Relaxed structures: amorphous Si95Zr5 oxynitride with 7% N

A learned potential made each cell by melting and quenching, and DFT then relaxed it at 0 K.

A cell of the glass, with its volume free (N4O60Si31Zr2), relaxed in r2SCAN+rVV10:
97
Lattice="11.1548 0 0 0 11.1548 0 0 0 11.1548" pbc="T T T"
Si 4.382 0.482 0.094
O 10.27 10.927 0.063
O 0.76 8.635 0.223
O 5.852 1.115 0.27
O 10.521 6.349 0.429
O 8.628 4.513 0.75
Si 9.258 0.859 0.77
O 5.085 7.857 0.92
Si 11.073 9.81 0.957
Si 1.772 1.002 1.403
Si 9.888 5.273 1.42
N 3.445 0.678 1.504
O 8.21 11.025 1.504
O 11.026 4.178 1.739
O 1.024 10.745 1.688
O 9.974 1.762 1.905
N 9.988 8.946 1.989
O 7.157 8.788 2.298
Si 5.571 8.441 2.355
Si 8.465 9.727 2.437
O 1.291 2.089 2.527
Si 10.993 2.809 2.586
O 9.518 6.193 2.731
O 4.603 9.689 2.741
Si 10.481 7.58 2.979
Si 3.958 11.147 2.992
O 0.861 6.926 3.065
O 5.371 7.314 3.49
O 5.163 0.867 3.645
O 2.619 0.013 3.943
O 8.529 10.353 3.917
O 10.474 3.244 4.058
O 1.914 4.463 4.158
O 11.008 0.134 4.39
Si 1.43 6.038 4.38
O 10.003 8.026 4.417
O 3.81 2.716 4.809
Si 9.461 0.015 4.925
Si 1.37 0.456 4.904
O 2.791 6.745 4.941
Si 5.024 1.682 5.034
O 8.859 1.521 5.089
O 8.286 4.284 5.055
Si 2.385 3.323 5.222
O 1.409 2.029 5.314
O 6.262 2.669 5.336
Si 9.425 3.013 5.253
Zr 4.697 7.063 5.271
O 0.167 5.881 5.37
Zr 9.403 6.413 5.504
O 5.828 5.38 5.659
Si 6.788 4.103 5.872
O 8.055 7.883 6.041
O 4.7 8.908 6.025
O 4.79 0.541 6.172
O 1.54 10.734 6.233
O 9.282 10.43 6.348
O 2.568 3.977 6.699
O 9.901 3.256 6.786
O 10.467 8.182 6.893
Si 8.975 8.924 6.854
Si 4.753 10.253 6.947
O 9.323 5.734 7.38
N 7.332 3.898 7.478
Si 9.011 4.229 7.802
O 6.095 10.143 7.832
Si 1.886 10.728 7.796
O 1.775 7.396 7.902
O 3.442 10.288 7.919
O 4.77 3.431 8.138
Si 3.286 4.072 8.135
Si 0.374 8.208 8.105
O 8.438 9.021 8.369
O 1.612 1.01 8.483
O 3.537 5.619 8.507
O 0.845 9.709 8.488
Si 6.291 3.257 8.651
O 6.52 1.667 8.887
Si 7.053 9.535 8.978
Si 2.695 6.833 9.13
O 2.35 3.384 9.266
O 10.743 7.556 9.346
O 9.307 3.932 9.372
Si 2.219 1.84 9.721
O 3.731 7.891 9.725
O 6.277 8.366 9.782
O 3.696 1.27 10.022
O 7.438 10.682 10.035
O 6.77 3.904 10.092
Si 7.019 1.046 10.3
O 1.715 6.39 10.349
Si 8.299 3.587 10.614
Si 4.897 8.534 10.619
Si 0.365 7.21 10.707
O 4.535 10.088 10.833
N 8.38 1.895 10.906
O 1.386 1.647 11.102

A cell of the glass, with its volume free (N4O60Si32Zr), relaxed in r2SCAN+rVV10:
97
Lattice="11.0608 0 0 0 11.0608 0 0 0 11.0608" pbc="T T T"
O 3.32 3.662 0.162
N 9.641 5.753 0.158
O 0.77 7.5 0.192
O 1.752 9.93 0.161
O 4.253 0.068 0.309
O 0.918 2.58 0.483
Si 0.173 6.011 0.462
O 8.41 10.482 0.686
Si 5.485 0.95 0.93
Si 2.883 10.602 1.05
Si 5.298 6.028 1.422
O 6.993 6.112 1.621
O 4.751 2.173 1.702
Si 3.778 3.459 1.693
O 2.134 0.716 1.856
Si 1.324 2.087 1.969
O 0.27 5.774 2.126
O 4.641 4.747 2.155
O 4.866 7.353 2.244
O 7.599 8.638 2.191
O 3.381 9.565 2.174
Si 7.717 10.283 2.153
N 6.291 0.23 2.28
O 2.42 3.174 2.573
Si 7.551 7.166 2.722
O 11.025 1.867 2.813
Si 10.436 5.48 3.409
O 8.857 6.307 3.522
O 8.561 10.475 3.55
Si 5.545 0.952 3.733
O 9.882 3.995 3.699
Si 3.499 9.934 3.736
Si 4.977 7.474 3.86
O 4.043 0.38 3.955
Si 10.199 2.448 4.081
O 5.427 2.556 4.085
N 6.637 7.072 4.182
O 2.032 9.686 4.348
O 3.85 6.462 4.399
O 4.648 8.964 4.351
O 8.837 1.699 4.539
O 7.051 4.469 4.743
O 0.205 5.957 4.679
Si 8.122 0.266 4.881
O 6.517 0.39 4.89
Si 7.666 5.927 4.865
O 0.118 2.279 5.34
Si 5.814 3.552 5.291
Si 1.373 9.527 5.809
O 4.606 4.494 5.857
Si 3.833 5.922 5.923
O 0.74 8.062 6.031
O 0.216 10.664 5.958
Si 0.803 6.454 6.096
O 8.487 6.143 6.205
O 2.282 5.847 6.383
O 8.365 10.723 6.374
Si 0.296 1.145 6.474
O 6.398 2.708 6.522
O 4.649 7.052 6.739
O 2.615 9.703 6.823
O 1.759 1.394 6.99
O 9.274 3.73 7.074
O 10.877 5.89 7.246
O 6.465 9.049 7.186
Si 9.362 5.338 7.329
O 4.066 1.925 7.466
Si 7.325 10.366 7.62
O 10.317 1.379 7.686
Si 5.639 1.955 7.735
Si 5.412 7.986 7.842
O 6.214 0.459 7.868
Si 2.714 1.562 8.246
Si 9.484 2.611 8.266
Si 2.863 9.619 8.419
O 6.299 6.957 8.672
O 4.265 8.835 8.658
O 8.771 5.597 8.8
O 8.141 2.022 8.92
O 2.867 0.103 8.97
O 5.735 2.887 9.049
O 1.588 8.786 9.013
O 8.171 10.166 8.993
O 2.098 2.743 9.183
O 10.197 3.453 9.483
Si 7.049 2.689 9.976
Si 9.213 4.565 10.191
Zr 7.198 6.349 10.296
O 10.355 9.454 10.267
Si 0.8 8.888 10.441
Si 8.729 9.55 10.399
Si 1.831 3.531 10.58
N 7.64 4.11 10.584
O 8.006 8.136 10.618
O 1.188 5.015 10.676
O 5.244 6.131 10.915
O 6.588 1.472 10.963

A cell of the glass, with its volume free (N6O61Si33Zr2), relaxed in r2SCAN+rVV10:
102
Lattice="11.4203 0 0 0 11.4203 0 0 0 11.4203" pbc="T T T"
O 9.205 4.961 0.048
O 0.705 3.106 0.196
Si 3.357 6.245 0.263
N 6.351 3.845 0.368
O 1.803 9.803 0.532
Si 1.163 8.298 0.553
Zr 8.441 3.296 0.911
O 2.474 7.413 0.967
O 3.15 4.885 1.107
Zr 0.304 1.479 1.18
O 7.119 7.22 1.18
O 6.507 10.468 1.217
O 5.218 1.339 1.273
O 11.366 8.224 1.612
O 2.029 0.74 1.672
Si 5.743 2.858 1.665
Si 2.451 10.603 1.802
O 4.038 10.489 1.983
Si 5.413 11.335 2.025
O 10.036 2.278 2.217
O 7.237 2.554 2.303
Si 3.573 4.837 2.721
Si 7.546 7.168 2.732
N 4.64 3.416 2.855
O 9.167 7.317 2.857
O 10.95 0.052 3.023
Si 10.719 7.715 3.007
O 1.731 9.983 3.121
N 4.322 6.178 3.303
O 7.058 5.767 3.391
O 6.733 8.405 3.441
O 6.017 0.009 3.524
O 2.095 4.552 3.464
O 0.214 6.495 3.517
Si 10.002 1.319 3.55
Si 0.357 10.299 3.892
O 8.564 0.84 3.989
O 10.846 8.993 4.021
Si 5.604 5.824 4.281
Si 1.107 5.458 4.373
Si 7.019 0.798 4.52
Si 5.031 3.077 4.507
O 10.966 1.964 4.645
O 6.364 2.217 4.812
Si 6.365 8.395 5.028
O 3.75 2.299 5.146
O 0.011 4.484 5.085
O 5.361 4.487 5.211
O 0.722 10.903 5.327
O 6.056 6.886 5.452
O 1.893 6.221 5.559
O 5.081 9.25 5.6
Si 0.025 3.028 5.744
O 7.744 8.916 5.7
O 7.162 0.045 5.94
O 1.471 2.741 6.393
Si 2.96 2.076 6.525
O 2.56 9.445 6.58
Si 7.941 10.224 6.603
Si 1.623 10.748 6.66
O 2.675 0.524 6.825
Si 4.055 8.876 6.811
O 9.528 10.503 6.791
O 10.267 2.898 6.855
Si 2.522 6.352 7.025
O 3.818 7.3 7.004
O 3.017 4.956 7.648
O 3.894 2.606 7.74
O 0.546 10.708 7.872
O 1.356 6.911 8.038
O 7.282 9.919 8.033
O 4.681 9.413 8.225
Si 10.386 10.549 8.161
Si 10.065 3.198 8.397
Si 3.676 3.906 8.678
N 8.793 4.013 8.899
O 9.807 0.426 8.988
O 10.119 9.217 9.032
Si 6.029 9.741 9.021
O 11.41 2.735 9.149
O 9.693 6.565 9.236
O 5.022 4.439 9.421
Si 1.242 6.535 9.607
O 2.551 3.437 9.767
O 0.483 5.111 9.826
Si 8.887 5.3 9.907
Si 10.191 7.93 9.999
O 5.967 11.097 9.974
Si 0.992 3.606 10.12
O 7.243 6.017 10.229
O 2.733 6.269 10.175
N 6.588 8.8 10.38
N 0.419 7.74 10.509
Si 9.512 0.483 10.594
Si 5.813 5.026 10.725
O 8.957 1.929 11.027
O 8.46 10.773 11.015
Si 7.453 7.548 11.083
O 9.032 7.986 11.136
Si 6.907 10.363 11.11
O 4.952 6.281 11.325
O 10.924 0.23 11.355

A cell of the glass, with its volume free (N4O62Si32Zr2), relaxed in r2SCAN+rVV10:
100
Lattice="11.0437 0 0 0 11.0437 0 0 0 11.0437" pbc="T T T"
Zr 10.976 8.661 0.02
Si 2.959 6.972 0.106
O 8.119 10.922 0.102
O 1.752 8.039 0.178
O 4.978 2.761 0.652
Si 8.004 3.767 0.872
O 9.439 4.495 0.887
O 3.096 10.899 0.894
O 0.351 10.653 1.029
Si 1.675 0.598 1.098
Si 4.634 10.572 1.28
O 2.826 6.089 1.44
O 7.58 2.309 1.535
O 9.398 9.157 1.528
Zr 9.331 0.38 1.584
O 6.971 4.744 1.582
O 6.146 7.255 1.593
O 10.363 2.111 1.766
Si 5.931 2.196 1.863
O 5.503 0.675 2.019
O 1.241 4.092 2.445
Si 6.912 6.101 2.424
O 1.687 1.445 2.492
O 4.497 9.491 2.494
Si 0.554 2.618 2.698
Si 2.329 5.286 2.74
O 8.354 6.772 2.675
Si 9.173 8.157 2.788
O 10.684 7.534 2.946
O 5.672 2.942 3.246
O 3.693 4.636 3.25
O 8.491 0.375 3.35
O 1.719 6.378 3.832
Si 5.088 4.266 3.948
N 6.225 5.543 3.873
O 8.495 8.997 4.007
Si 4.974 9.447 4.048
O 0.011 2.595 4.245
Si 0.149 6.652 4.216
O 5.814 8.099 4.215
O 6.156 10.533 4.341
Si 7.783 10.43 4.416
O 10.661 5.15 4.542
Si 6.258 6.791 5.017
O 3.678 9.513 5.067
Si 0.295 3.834 5.237
O 1.911 3.938 5.364
O 10.516 7.54 5.43
O 4.679 3.871 5.455
O 7.726 6.98 5.641
O 5.03 6.524 5.973
O 8.101 10.726 5.97
Si 3.266 3.799 6.237
Si 9.15 7.322 6.336
Si 3.047 9.485 6.594
O 10.71 3.739 6.729
O 3.265 2.283 6.829
O 1.463 9.826 6.866
O 3.231 5.143 7.184
O 9.48 6.026 7.189
Si 4.046 6.559 7.218
O 3.25 7.974 7.202
O 5.723 1.422 7.327
O 8.896 8.575 7.321
Si 8.641 10.169 7.395
O 3.832 10.678 7.37
O 10.095 10.883 7.537
Si 4.143 1.194 7.667
Si 10.481 4.955 7.791
O 8.134 2.312 8.13
Si 0.537 10.504 8.053
O 7.126 4.76 8.187
O 0.815 5.659 8.265
Si 6.946 1.217 8.378
O 1.268 0.848 8.493
O 5.064 6.489 8.451
N 7.456 10.629 8.6
Si 8.186 3.746 8.91
O 1.889 3.434 9.04
Si 5.883 5.272 9.103
N 9.708 4.421 9.207
N 3.75 1.568 9.32
O 0.263 9.52 9.326
O 4.972 3.959 9.386
Si 2.072 1.876 9.451
Si 1.651 4.961 9.484
O 6.272 1.562 9.812
O 2.86 5.944 9.878
Si 4.966 2.495 10.094
Si 6.998 10.138 10.268
O 7.589 3.561 10.392
O 6.411 6.003 10.433
O 7.011 8.501 10.371
Si 10.187 5.245 10.689
O 10.065 6.87 10.742
O 0.722 4.914 10.815
O 4.37 7.736 10.916
O 1.546 1.7 10.959
Si 5.967 7.433 11.041
O 5.486 10.316 10.955

A cell of the glass, with its volume free (N4O60Si32Zr), relaxed in r2SCAN+rVV10:
97
Lattice="11.1788 0 0 0 11.1788 0 0 0 11.1788" pbc="T T T"
Si 1.684 7.95 0.044
Si 6.884 4.964 0.145
O 2.954 8.971 0.277
O 7.404 3.457 0.438
O 2.319 2.649 0.761
O 8.899 1.386 0.945
O 4.933 10.873 0.883
O 5.93 5.373 1.388
O 1.256 7.329 1.485
Si 7.754 2.359 1.552
O 6.404 1.484 1.913
Si 2.219 2.064 2.225
Si 5.08 0.659 2.277
O 1.095 0.863 2.359
O 3.714 1.44 2.534
O 0.732 9.458 2.815
O 8.317 3.049 2.869
Si 5.813 5.603 2.972
Si 1.131 7.904 2.981
O 4.269 5.907 3.311
O 6.734 6.908 3.339
O 1.882 3.085 3.443
Si 0.511 10.956 3.37
O 5.231 10.923 3.616
O 8.45 8.979 3.707
O 10.088 11.086 3.733
O 11.155 7.122 3.849
O 2.491 7.747 3.833
O 6.29 4.351 3.858
Si 7.483 3.303 4.256
Si 3.257 6.443 4.445
Si 7.649 7.695 4.354
Si 9.241 10.065 4.629
Si 1.572 3.815 4.848
O 2.113 5.34 4.762
O 1.224 11.08 4.805
N 6.94 1.893 4.892
O 8.84 6.802 5.021
Si 4.675 0.001 5.117
O 11.156 3.771 5.176
O 8.557 4.096 5.173
Si 10.359 7.257 5.232
O 10.322 9.022 5.512
O 3.545 10.088 5.492
O 4.148 1.445 5.58
O 6.765 8.302 5.589
O 4.101 6.89 5.741
N 8.286 10.625 5.881
Si 2.097 10.565 6.05
Si 7.296 0.88 6.056
O 2.29 3.133 6.115
Si 9.818 3.753 6.091
O 5.918 10.841 6.173
Si 7.035 9.598 6.492
Si 3.12 1.932 6.78
N 11.006 7.109 6.804
O 1.428 9.323 6.82
O 9.513 2.384 6.944
O 2.174 0.623 7.061
Si 11.131 8.778 7.069
O 9.865 4.864 7.235
Si 4.425 6.558 7.295
O 5.545 5.38 7.359
O 7.32 1.216 7.644
O 3.055 6.052 7.933
Si 8.356 2.375 8.124
Si 10.658 5.95 8.092
O 4.885 7.897 8.094
O 7.021 9.364 8.054
O 3.719 2.29 8.195
O 7.532 3.745 8.161
O 10.406 9.417 8.32
Si 6.701 5.1 8.463
O 7.667 6.387 8.468
O 0.785 5.209 8.672
Si 5.892 8.713 9.088
Si 2.264 5.531 9.238
O 9.9 6.656 9.295
O 8.997 1.92 9.527
N 5.033 10.054 9.783
O 2.948 4.273 9.915
O 6.022 4.9 9.941
Si 8.287 7.09 9.894
Si 10.272 9.341 9.975
Zr 3.411 2.354 10.195
O 6.689 7.846 10.153
O 2.175 6.787 10.264
O 5.32 1.681 10.432
O 8.977 8.53 10.419
O 2.819 0.341 10.479
O 10.075 10.876 10.458
O 7.433 11.177 10.532
Si 5.859 0.182 10.551
Si 8.885 0.752 10.642
O 0.5 8.816 10.563
Si 3.687 10.252 10.851
O 8.135 5.965 11.109

A cell of the glass, with its volume free (N6O61Si33Zr2), relaxed in r2SCAN+rVV10:
102
Lattice="11.3282 0 0 0 11.3282 0 0 0 11.3282" pbc="T T T"
O 2.637 0.461 0.045
O 8.289 3.989 0.293
O 6.267 0.698 0.362
O 10.938 11.052 0.374
O 4.307 2.423 0.494
O 1.622 2.764 0.453
Si 3.079 7.941 0.529
Si 9.606 3.177 0.843
Si 2.845 1.818 0.9
Si 1.094 4.18 0.986
O 9.651 8.712 1.012
O 10.82 4.181 1.211
O 7.404 10.012 1.193
O 2.992 9.31 1.511
Si 10.442 10.012 1.522
O 2.739 6.843 1.671
O 0.465 9.327 2.116
O 9.282 2.29 2.155
O 1.925 4.479 2.347
O 2.737 1.469 2.452
Si 1.906 9.774 2.576
N 9.503 10.922 2.642
Si 7.862 10.392 2.683
Si 2.4 5.905 2.946
Si 9.928 1.19 3.174
O 0.22 1.344 3.233
O 6.911 0.179 3.397
O 7.707 8.993 3.448
Si 1.761 0.99 3.657
O 1.116 6.48 3.74
O 3.74 5.764 3.848
N 2.004 10.648 3.937
O 5.788 7.446 4.253
O 9.288 1.487 4.613
Si 6.804 8.613 4.72
Si 4.95 6.192 4.829
Si 6.17 0.133 4.854
O 4.805 0.978 4.861
O 2.269 1.75 4.986
O 6.022 4.985 5.06
O 10.074 6.726 5.152
Si 0.39 6.857 5.151
O 5.928 9.894 5.206
O 0.824 8.379 5.402
O 7.891 8.239 5.834
O 7.158 0.797 5.949
Si 3.532 1.171 5.854
Si 8.424 1.789 5.939
O 0.963 5.797 6.244
O 4.307 6.681 6.23
N 8.092 3.429 6.278
Si 8.951 7.116 6.285
Zr 1.513 10.028 6.291
Si 6.974 4.683 6.351
O 0.293 0.218 6.567
O 3.189 11.081 6.553
O 7.973 5.909 6.724
O 3.817 2.33 6.945
N 9.427 1.7 7.341
O 10.563 4.267 7.527
Si 9.215 3.387 7.636
O 5.911 4.472 7.564
Si 0.685 4.984 7.608
O 9.773 7.638 7.569
O 9.617 10.279 7.559
Si 10.425 0.376 7.656
Si 4.307 7.239 7.735
O 1.808 3.847 7.824
O 3.031 8.216 7.878
Si 2.965 2.81 8.231
O 5.718 7.849 8.234
N 0.691 9.194 8.166
Si 10.346 8.995 8.263
O 4.082 6.003 8.782
O 0.756 6.06 8.814
Si 5.082 4.739 8.91
O 2.301 1.512 8.951
O 8.493 3.899 9.005
Si 2.047 8.826 9.073
O 10.916 0.511 9.206
O 4.056 3.526 9.225
O 2.875 10.167 9.452
O 4.64 0.812 9.701
Si 3.079 0.368 9.812
O 9.853 8.947 9.802
O 6.264 5.137 10.034
O 6.484 2.669 10.13
O 6.581 9.815 10.109
Si 7.449 3.957 10.23
Zr 6.233 7.904 10.157
Si 0.857 6.487 10.366
N 1.929 7.855 10.524
O 8.595 0.133 10.571
Si 10.138 0.624 10.605
Si 5.387 1.716 10.822
O 8.036 7.28 10.772
O 10.683 6.739 10.925
O 10.118 2.195 10.992
Si 9.522 7.87 10.96
O 1.479 5.256 11.186
Si 7.224 10.845 11.16
O 4.582 7.847 11.289
